Relaxed surfaces of Ti3Fe2MgZn (Cmmm)

Miller indices refer to the conventional cell with roughly a = 4.2 Å, b = 24.6 Å, c = 4.2 Å. A slab's termination, or an adsorbate's site, needn't be the most stable one. Unless it was free, the lattice is the bulk crystal's, which may come from another functional.

A (010) slab (8 Fe, 4 Mg, 12 Ti and 4 Zn atoms), relaxed in r2SCAN:
28
Lattice="4.2429 0 0 0 4.2826 0 0 0 36.2359" pbc="T T F"
Mg 0 0 7.296
Zn 2.121 2.141 7.716
Ti 2.121 0 9.391
Ti 0 2.141 9.395
Fe 0 0 10.781
Fe 2.121 2.141 10.799
Ti 2.121 0 12.307
Ti 0 2.141 12.306
Fe 2.121 2.141 13.815
Fe 0 0 13.862
Ti 2.121 0 15.212
Ti 0 2.141 15.212
Zn 2.121 2.141 17.136
Mg 0 0 17.244
Mg 0 2.141 18.992
Zn 2.121 0 19.1
Ti 0 0 21.024
Ti 2.121 2.141 21.024
Fe 2.121 0 22.421
Fe 0 2.141 22.374
Ti 0 0 23.929
Ti 2.121 2.141 23.929
Fe 2.121 0 25.437
Fe 0 2.141 25.455
Ti 0 0 26.841
Ti 2.121 2.141 26.844
Zn 2.121 0 28.52
Mg 0 2.141 28.94
